Relaxed surfaces of C20Si19 (P31m)

Miller indices refer to the conventional cell with roughly a = 5.3 Å, c = 32.6 Å. A slab's termination, or an adsorbate's site, needn't be the most stable one. Unless it was free, the lattice is the bulk crystal's, which may come from another functional.

A (0001) slab (40 C and 38 Si atoms), relaxed in r2SCAN with the first 54 atoms held:
78
Lattice="5.3114 0 0 -2.6557 4.5998 0 0 0 44.6696" pbc="T T F"
C 2.656 1.533 12.034
C 0 3.067 12.034
C 0 0 12.051
Si 1.772 0 12.67
Si -0.886 1.535 12.67
Si 1.77 3.065 12.67
C 1.772 0 14.557
C -0.886 1.534 14.557
C 1.77 3.065 14.557
Si 3.541 0 15.187
Si 0.885 1.533 15.187
Si -1.771 3.067 15.187
C 3.541 0 17.074
C 0.885 1.533 17.074
C -1.771 3.067 17.074
Si 0 0 17.709
Si 2.656 1.533 17.708
Si 0 3.067 17.708
C 0 0 19.601
C 2.656 1.533 19.601
C 0 3.067 19.601
Si 3.541 0 20.229
Si 0.885 1.533 20.229
Si -1.77 3.067 20.229
C 3.541 0 22.116
C 0.885 1.533 22.116
C -1.77 3.067 22.116
Si 1.771 0 22.746
Si -0.885 1.533 22.746
Si 1.77 3.066 22.746
C 1.771 0 24.633
C -0.885 1.533 24.633
C 1.77 3.066 24.633
Si 0 0 25.267
Si 2.656 1.533 25.268
Si 0 3.067 25.268
C 0 0 27.159
C 2.656 1.533 27.16
C 0 3.067 27.16
Si 1.77 0 27.788
Si -0.885 1.533 27.788
Si 1.771 3.067 27.788
C 1.769 0 29.675
C -0.884 1.532 29.675
C 1.771 3.068 29.675
Si 3.538 0 30.306
Si 0.887 1.536 30.306
Si -1.769 3.064 30.306
C 3.536 0 32.193
C 0.888 1.538 32.193
C -1.768 3.062 32.193
Si 0 0 32.799
Si 2.656 1.533 32.834
Si 0 3.067 32.834
C 2.656 1.533 7.179
C 0 3.067 7.179
C 0 0 7.308
Si 3.517 0 7.572
Si 0.897 1.554 7.572
Si -1.758 3.046 7.572
C 3.548 0 9.571
C 0.882 1.527 9.571
C -1.774 3.073 9.571
Si 0 0 10.147
Si 2.656 1.533 10.127
Si 0 3.067 10.127
C 0 0 34.659
C 2.656 1.533 34.753
C 0 3.067 34.753
Si 1.739 0 35.346
Si -0.869 1.506 35.346
Si 1.786 3.094 35.346
C 1.501 0 37.284
C -0.75 1.3 37.284
C 1.905 3.3 37.284
C 0 0 37.425
Si 2.656 1.533 37.962
Si 0 3.067 37.962

A (0001) slab (40 C and 38 Si atoms), relaxed in r2SCAN with the first 54 atoms held:
78
Lattice="5.3114 0 0 -2.6557 4.5998 0 0 0 44.6696" pbc="T T F"
C 2.656 1.533 12.034
C 0 3.067 12.034
C 0 0 12.051
Si 1.772 0 12.67
Si -0.886 1.535 12.67
Si 1.77 3.065 12.67
C 1.772 0 14.557
C -0.886 1.534 14.557
C 1.77 3.065 14.557
Si 3.541 0 15.187
Si 0.885 1.533 15.187
Si -1.771 3.067 15.187
C 3.541 0 17.074
C 0.885 1.533 17.074
C -1.771 3.067 17.074
Si 0 0 17.709
Si 2.656 1.533 17.708
Si 0 3.067 17.708
C 0 0 19.601
C 2.656 1.533 19.601
C 0 3.067 19.601
Si 3.541 0 20.229
Si 0.885 1.533 20.229
Si -1.77 3.067 20.229
C 3.541 0 22.116
C 0.885 1.533 22.116
C -1.77 3.067 22.116
Si 1.771 0 22.746
Si -0.885 1.533 22.746
Si 1.77 3.066 22.746
C 1.771 0 24.633
C -0.885 1.533 24.633
C 1.77 3.066 24.633
Si 0 0 25.267
Si 2.656 1.533 25.268
Si 0 3.067 25.268
C 0 0 27.159
C 2.656 1.533 27.16
C 0 3.067 27.16
Si 1.77 0 27.788
Si -0.885 1.533 27.788
Si 1.771 3.067 27.788
C 1.769 0 29.675
C -0.884 1.532 29.675
C 1.771 3.068 29.675
Si 3.538 0 30.306
Si 0.887 1.536 30.306
Si -1.769 3.064 30.306
C 3.536 0 32.193
C 0.888 1.538 32.193
C -1.768 3.062 32.193
Si 0 0 32.799
Si 2.656 1.533 32.834
Si 0 3.067 32.834
C 0 0 7.226
C 2.656 1.533 7.209
C 0 3.067 7.209
Si 3.537 0 7.572
Si 0.887 1.536 7.572
Si -1.769 3.063 7.572
C 3.543 0 9.568
C 0.884 1.531 9.568
C -1.772 3.069 9.568
Si 0 0 10.14
Si 2.656 1.533 10.131
Si 0 3.067 10.131
C 0 0 34.66
C 2.656 1.533 34.753
C 0 3.067 34.753
Si 1.739 0 35.347
Si -0.87 1.506 35.347
Si 1.786 3.094 35.347
C 1.501 0 37.285
C -0.75 1.3 37.285
C 1.905 3.3 37.285
C 0 0 37.427
Si 2.656 1.533 37.965
Si 0 3.067 37.965
